Relaxed structures from a DFT study of interstitial H near the interface of SiO2 on the polar faces of GaN

They can include metastable forms and reference structures, such as a clean host or a free molecule. Learned potentials proposed many of the starting structures, and made any amorphous part.

A periodic cell (Ga158H13N150O146Si66, net moment 1 μB), relaxed in HSE06:
533
Lattice="11.0371 11.4701 0 -11.9201 11.4701 0 0.483 -0.349 25.1699" pbc="T T T"
N -9.174 8.861 0.447
N 2.302 8.862 0.446
N -3.021 7.218 0.514
N -3.462 18.687 0.513
N -6.887 11.127 0.617
N 4.592 11.126 0.617
N -2.099 4.196 0.708
N 3.218 5.747 0.729
N 0.116 6.494 0.728
N -6.068 8.023 0.699
N 5.41 8.022 0.698
N -2.538 15.666 0.711
N -5.674 16.362 0.749
N 2.782 17.215 0.724
N -0.322 17.963 0.727
N -0.77 9.577 0.834
N 5.805 16.362 0.752
N -1.211 21.046 0.833
N -1.169 1.2 0.915
N 1.007 3.48 0.858
N -3.761 10.365 0.857
N 7.718 10.363 0.856
N -10.031 11.942 0.856
N 1.447 11.943 0.856
N -1.61 12.672 0.916
N -4.725 13.408 0.909
N 6.753 13.406 0.908
N 0.567 14.951 0.859
N -7.813 14.203 0.974
N 3.667 14.202 0.974
Ga -7.406 9.361 1.227
Ga 4.072 9.359 1.226
Ga -3.467 5.446 1.269
Ga 1.877 7.076 1.274
Ga -1.227 7.749 1.262
Ga -4.281 8.558 1.332
Ga 7.197 8.556 1.331
Ga -10.45 10.1 1.322
Ga 1.028 10.101 1.323
Ga -3.91 16.915 1.267
Ga 1.44 18.545 1.272
Ga -1.667 19.218 1.26
Ga -2.505 2.444 1.443
Ga 2.76 4.007 1.443
Ga -0.358 4.752 1.369
Ga 4.996 6.212 1.377
Ga -5.164 11.596 1.395
Ga 6.315 11.594 1.395
Ga -8.204 12.366 1.361
Ga 3.275 12.364 1.362
Ga -2.946 13.915 1.444
Ga 2.321 15.476 1.442
Ga -0.797 16.222 1.371
Ga 4.555 17.684 1.377
Ga 0.561 1.714 1.504
Ga -2.026 10.902 1.499
Ga 9.453 10.9 1.498
Ga 0.12 13.185 1.505
Ga -6.044 14.669 1.528
Ga 5.435 14.667 1.531
N -1.232 7.785 3.249
N -7.39 9.327 3.225
N 4.088 9.326 3.225
N -1.673 19.255 3.248
N -0.336 4.733 3.325
N -3.423 5.506 3.258
N -6.496 6.266 3.317
N 4.982 6.265 3.317
N 1.894 7.057 3.255
N -4.292 8.545 3.283
N 7.186 8.544 3.282
N -10.46 10.079 3.284
N 1.019 10.079 3.284
N -8.245 12.37 3.338
N 3.233 12.369 3.339
N -0.777 16.204 3.326
N -3.865 16.976 3.258
N 1.454 18.527 3.253
N 0.579 1.687 3.423
N 2.762 3.987 3.374
N -2.064 10.855 3.421
N 9.414 10.854 3.421
N -5.172 11.6 3.353
N 6.307 11.599 3.352
N 0.138 13.157 3.424
N -2.972 13.918 3.395
N 8.506 13.918 3.394
N -6.056 14.671 3.442
N 5.423 14.671 3.443
N 2.322 15.458 3.373
Ga 3.212 5.78 3.95
Ga 0.116 6.532 3.906
Ga -2.976 7.27 3.939
Ga -6.068 8.059 3.925
Ga 5.41 8.058 3.924
Ga -9.133 8.825 3.933
Ga 2.345 8.825 3.933
Ga -0.74 9.55 3.948
Ga -0.324 18.003 3.906
Ga -3.417 18.739 3.938
Ga -1.181 21.019 3.947
Ga -1.194 1.179 4.026
Ga 0.995 3.483 3.999
Ga -2.108 4.25 3.965
Ga -5.166 5.007 3.982
Ga -3.846 10.324 3.973
Ga 7.633 10.323 3.972
Ga -6.938 11.088 3.963
Ga 4.54 11.087 3.963
Ga -10.013 11.856 3.967
Ga 1.466 11.856 3.967
Ga -1.635 12.65 4.026
Ga -4.734 13.381 4.012
Ga 6.746 13.379 4.012
Ga -7.84 14.159 4.004
Ga 3.638 14.159 4.005
Ga 0.555 14.954 3.999
Ga -2.549 15.721 3.965
Ga -5.608 16.477 3.981
Ga 2.771 17.25 3.95
N 0.994 3.467 5.929
N -2.111 4.25 5.915
N -5.177 5.007 5.927
N 3.225 5.768 5.895
N 0.123 6.527 5.878
N -2.976 7.281 5.901
N -6.056 8.054 5.896
N 5.422 8.054 5.896
N -9.131 8.832 5.894
N 2.348 8.832 5.894
N -0.734 9.56 5.9
N -3.846 10.326 5.927
N 7.633 10.326 5.926
N -6.936 11.093 5.926
N 4.542 11.093 5.926
N -10.028 11.855 5.919
N 1.45 11.855 5.92
N -4.749 13.39 5.946
N 6.73 13.39 5.947
N 0.553 14.937 5.929
N -2.552 15.72 5.914
N -5.619 16.477 5.927
N 2.784 17.238 5.895
N -0.318 17.997 5.877
N -3.418 18.751 5.9
N -1.175 21.03 5.9
N -1.637 12.637 5.971
N 9.842 12.637 5.971
N -7.846 14.168 5.953
N 3.633 14.168 5.953
Ga -0.334 4.736 6.529
Ga 1.903 7.042 6.503
Ga -1.211 7.794 6.535
Ga -2.067 10.822 6.543
Ga 9.412 10.822 6.543
Ga -2.984 13.927 6.535
Ga 8.495 13.927 6.535
Ga -0.775 16.206 6.528
Ga 1.462 18.512 6.503
Ga -1.653 19.265 6.535
Ga 0.592 1.676 6.564
Ga 2.747 3.999 6.554
Ga -3.428 5.513 6.59
Ga 4.981 6.275 6.569
Ga 7.185 8.55 6.567
Ga -4.294 8.55 6.568
Ga -7.369 9.314 6.572
Ga 4.109 9.314 6.572
Ga 1.012 10.084 6.572
Ga -5.167 11.602 6.565
Ga 6.312 11.602 6.565
Ga -8.272 12.367 6.553
Ga 3.207 12.367 6.554
Ga 0.151 13.146 6.564
Ga -6.065 14.691 6.553
Ga 5.414 14.691 6.553
Ga 2.306 15.469 6.554
Ga -3.87 16.984 6.59
Ga 4.539 17.746 6.57
Ga 0.571 21.554 6.572
N 1.925 7.045 8.43
N 1.484 18.515 8.43
N 0.605 1.668 8.52
N 2.715 4.011 8.494
N -0.341 4.715 8.472
N 4.986 6.272 8.532
N -1.219 7.798 8.489
N -4.284 8.556 8.532
N 7.195 8.556 8.532
N -7.354 9.314 8.546
N 4.125 9.314 8.547
N 1.013 10.091 8.547
N -2.046 10.809 8.492
N 9.432 10.809 8.492
N -5.158 11.608 8.521
N 6.321 11.608 8.521
N -8.28 12.371 8.504
N 3.199 12.371 8.504
N 0.163 13.138 8.52
N -3.001 13.924 8.461
N 8.477 13.924 8.462
N -6.079 14.699 8.5
N 5.4 14.699 8.5
N 2.274 15.481 8.494
N -0.782 16.185 8.471
N 4.545 17.742 8.532
N -1.66 19.268 8.489
N 0.572 21.562 8.547
N -3.449 5.509 8.553
N -3.891 16.98 8.553
Ga 0.156 6.52 8.996
Ga -1.654 12.643 9.007
Ga 9.824 12.642 9.007
Ga -0.286 17.99 8.995
Ga -2.109 4.221 9.124
Ga 2.33 8.795 9.136
Ga -6.935 11.132 9.118
Ga 4.544 11.132 9.118
Ga -4.758 13.418 9.124
Ga 6.72 13.418 9.124
Ga -7.873 14.198 9.056
Ga 3.606 14.198 9.056
Ga -2.551 15.691 9.123
Ga 1.889 20.265 9.136
Ga 0.973 3.46 9.18
Ga 3.212 5.772 9.172
Ga -2.97 7.283 9.194
Ga -6.019 8.024 9.2
Ga 5.459 8.024 9.2
Ga -0.733 9.543 9.202
Ga -3.807 10.34 9.161
Ga 7.671 10.34 9.161
Ga -10.015 11.865 9.222
Ga 1.463 11.865 9.222
Ga 0.532 14.93 9.18
Ga -5.659 16.455 9.236
Ga 5.82 16.455 9.236
Ga 2.77 17.243 9.172
Ga -3.411 18.753 9.194
Ga -1.175 21.013 9.202
N 0.219 6.52 10.861
N -1.688 12.654 10.883
N 9.79 12.653 10.883
N -7.935 14.228 10.94
N 3.543 14.228 10.94
N -0.222 17.99 10.861
N -2.126 4.206 11.061
N 3.224 5.766 11.095
N 2.371 8.801 11.084
N -3.739 10.369 11.107
N 7.74 10.368 11.107
N 4.532 11.15 11.101
N -6.947 11.15 11.101
N -4.798 13.426 11.071
N 6.681 13.426 11.071
N -2.567 15.676 11.06
N 2.783 17.236 11.095
N 1.93 20.271 11.084
N 0.894 3.429 11.201
N -2.972 7.271 11.171
N -5.997 8.051 11.219
N 5.482 8.051 11.219
N -0.689 9.485 11.242
N 0.452 14.899 11.201
N -5.706 16.426 11.248
N 5.772 16.425 11.249
N -3.414 18.741 11.171
N -1.131 20.956 11.242
N -9.993 11.876 11.278
N 1.486 11.875 11.278
Ga -7.353 9.34 11.46
Ga 4.126 9.34 11.46
Ga -0.379 4.842 11.597
Ga -0.82 16.313 11.595
Ga 0.432 1.573 11.689
Ga -1.133 7.596 11.659
Ga -1.941 10.908 11.665
Ga 9.537 10.908 11.666
Ga -5.123 11.63 11.688
Ga 6.356 11.63 11.689
Ga -8.176 12.518 11.724
Ga 3.303 12.517 11.724
Ga -0.009 13.043 11.688
Ga -3 13.885 11.651
Ga 8.478 13.885 11.652
Ga -6.204 14.589 11.715
Ga 5.275 14.589 11.715
Ga -1.575 19.066 11.659
Ga 2.713 3.998 11.78
Ga -3.462 5.449 11.764
Ga 1.891 7 11.774
Ga 2.271 15.468 11.78
Ga -3.903 16.919 11.763
Ga 1.449 18.47 11.773
Ga -4.211 8.622 11.877
Ga 7.268 8.622 11.877
Ga 1.094 10.033 11.915
Ga 0.653 21.503 11.915
Ga 4.91 6.267 11.953
Ga 4.469 17.738 11.953
O -0.854 6.041 13.049
O -1.296 17.511 13.048
O -0.961 11.802 13.168
O 10.518 11.803 13.169
O -7.045 13.527 13.199
O 4.434 13.526 13.199
H 2.72 3.93 13.309
H 1.67 6.939 13.287
H 2.279 15.4 13.309
H 1.228 18.41 13.287
O -5.274 11.321 13.43
O 6.205 11.32 13.43
O -2.97 13.467 13.414
O 8.509 13.468 13.415
O -3.293 5.304 13.553
O -3.735 16.774 13.552
O -4.082 8.955 13.667
O 7.397 8.955 13.667
O -9.996 9.769 13.659
O 1.483 9.768 13.659
O 4.784 6.381 13.778
O 4.344 17.853 13.778
Si -1.875 5.577 14.239
Si -2.092 12.403 14.235
Si 9.386 12.404 14.236
Si -2.317 17.047 14.237
Si -4.406 10.372 14.387
Si 7.073 10.372 14.388
O -2.979 11.13 14.726
O 8.5 11.13 14.727
Si -6.97 13.893 14.804
Si 4.51 13.892 14.804
O 3.15 8.065 14.923
Si -9.097 9.486 14.949
Si 2.382 9.485 14.949
O -5.867 15.099 14.882
O 5.613 15.098 14.882
O 2.708 19.536 14.922
O -1.337 4.252 14.964
O -7.931 10.624 14.975
O 3.547 10.623 14.975
O -1.778 15.723 14.963
Si 3.925 6.662 15.116
Si 3.484 18.134 15.115
O 2.812 5.476 15.31
O -1.863 6.821 15.274
O -8.418 14.381 15.327
O 3.062 14.381 15.327
O 2.373 16.947 15.31
O -2.305 18.293 15.27
O -1.333 13.151 15.448
O -0.894 1.681 15.451
O 0.976 3.498 15.685
O -5.368 10.253 15.698
O 6.11 10.252 15.698
O -6.507 12.665 15.732
O 4.972 12.664 15.732
O 0.536 14.968 15.678
Si -0.59 3.202 15.93
Si 2.486 4.019 15.926
Si -1.029 14.671 15.926
Si 2.046 15.489 15.924
O -4.109 5.825 16.034
Si -6.738 11.076 15.977
Si 4.741 11.075 15.977
O -4.548 17.296 16.034
Si -5.143 15.771 16.168
Si 6.333 15.771 16.169
O 1.52 9.559 16.3
O 1.079 21.031 16.3
Si -2.962 6.929 16.44
Si -3.403 18.402 16.437
O -6.694 6.764 16.529
O 4.784 6.761 16.529
O -3.294 8.504 16.669
O 8.185 8.506 16.666
O -4.017 14.753 16.705
O 7.458 14.754 16.709
O -0.986 9.852 16.86
O -1.427 21.324 16.86
O -6.291 15.899 17.308
O 5.182 15.9 17.306
O -1.134 3.335 17.467
O 2.621 4.116 17.509
Si -2.462 9.634 17.495
Si 0.486 9.577 17.51
Si 9.017 9.635 17.495
O -7.224 10.799 17.492
O 4.255 10.798 17.493
O -1.571 14.804 17.464
O 2.174 15.586 17.508
Si 0.045 21.049 17.51
O -3.371 10.958 17.687
O 8.107 10.958 17.688
Si 5.272 5.921 17.85
Si 4.828 17.392 17.85
O -2.365 6.45 17.864
O -2.803 17.925 17.86
Si -2.66 3.19 18.048
Si -3.097 14.659 18.043
O 0.527 8.154 18.304
O 0.087 19.626 18.304
O -10.579 10.784 18.529
O 0.899 10.782 18.529
O -4.877 6.414 18.683
O 6.605 6.415 18.681
O -3.348 13.278 18.822
O 8.13 13.277 18.824
Si 2.75 4.856 18.917
O 4.066 5.808 18.913
Si 2.306 16.326 18.916
O 3.621 17.279 18.91
O -2.102 9.189 19.015
O 9.376 9.189 19.015
Si -7.033 11.277 19.026
Si 4.445 11.276 19.026
Si -3.906 11.776 18.995
Si 7.572 11.775 18.996
O -3.12 4.349 19.093
Si -3.345 5.955 19.059
O -3.554 15.821 19.085
Si -3.781 17.428 19.054
O 1.463 5.79 19.211
O -5.493 11.729 19.161
O 5.985 11.727 19.163
O 1.019 17.26 19.211
O -7.92 12.611 19.282
O 3.557 12.61 19.282
Si 0.991 7.288 19.596
Si 0.55 18.759 19.596
O 2.912 3.64 19.946
O 2.469 15.109 19.944
O -7.447 10.032 20.005
O 4.03 10.031 20.006
Si -10.722 11.319 20.057
Si 0.756 11.319 20.056
O 2.266 8.034 20.243
O 1.828 19.504 20.241
O 1.653 1.386 20.277
O -3.318 11.078 20.34
O 8.161 11.077 20.341
O 1.21 12.856 20.275
Si -8.788 13.554 20.283
Si 2.69 13.554 20.282
O -2.878 6.612 20.449
Si -2.042 10.097 20.361
Si 9.437 10.097 20.361
O -3.316 18.082 20.446
O -0.777 11.088 20.488
O 10.702 11.088 20.488
O -0.25 7.127 20.648
O -0.689 18.6 20.649
Si -8.605 9.362 20.937
Si 2.872 9.362 20.938
O -9.792 10.451 21.044
O 1.686 10.452 21.044
Si -1.713 7.357 21.292
H -5.371 15.547 21.256
Si -2.153 18.828 21.292
O -2.001 8.942 21.473
O -2.443 20.412 21.474
O -7.958 13.654 21.663
O 3.517 13.653 21.663
O -6.571 11.513 22.354
O 4.909 11.514 22.353
O -8.233 8.921 22.462
O 3.242 8.921 22.464
O -1.831 6.757 22.817
Si -7.091 12.951 22.811
Si 4.387 12.952 22.809
O -2.272 18.227 22.816
O -5.75 8.966 23.427
O 5.725 8.963 23.426
O 4.918 4.482 23.525
O 1.13 7.653 23.527
O 4.492 15.97 23.504
O 0.695 19.12 23.526
O -1.686 2.241 23.625
O -3.113 4.418 23.646
O -0.421 4.609 23.553
O 2.331 5.05 23.574
O -5.882 13.718 23.577
O -2.129 13.714 23.626
O 5.592 13.723 23.575
O -0.857 16.077 23.555
O 1.897 16.518 23.57
O 1.12 1.18 23.747
O -4.504 6.573 23.665
O 6.972 6.57 23.662
O 0.679 12.654 23.748
O -3.548 15.898 23.656
O 4.276 6.918 23.817
O -3.159 8.643 23.839
O 8.316 8.639 23.839
Si 2.3 8.702 23.786
Ga -5.875 10.706 23.794
O -1.571 10.659 23.846
Ga 5.603 10.704 23.793
O 9.907 10.655 23.846
O -4.131 11.228 23.826
O 7.347 11.224 23.825
O 3.833 18.395 23.82
Si 1.864 20.171 23.785
Ga 0.769 5.904 23.938
Si -2.951 7.059 23.944
O -9.809 10.203 23.879
O 1.665 10.205 23.879
Ga 0.335 17.372 23.937
Si -3.393 18.523 23.943
O -8.225 12.519 23.955
O 3.254 12.518 23.955
Ga -5.314 15.483 23.958
Ga 6.164 15.481 23.969
Ga -0.625 0.896 24.11
Si -1.684 3.777 24.055
Si 3.777 5.392 24.105
Si -5.741 7.566 24.101
Si 5.737 7.563 24.1
Ga -1.066 12.369 24.111
Si -2.121 15.25 24.059
Si 3.343 16.864 24.098
Si -3.034 10.173 24.26
Si 8.443 10.169 24.259
Si -9.602 11.751 24.268
Si 1.876 11.753 24.268
H 1.501 3.077 25.007
H -0.343 9.349 24.99
H 1.06 14.546 25.007
H -0.784 20.818 24.989
H -4.271 13.023 25.055
H 7.207 13.022 25.054
H -7.252 13.873 25.13
H 4.229 13.868 25.129
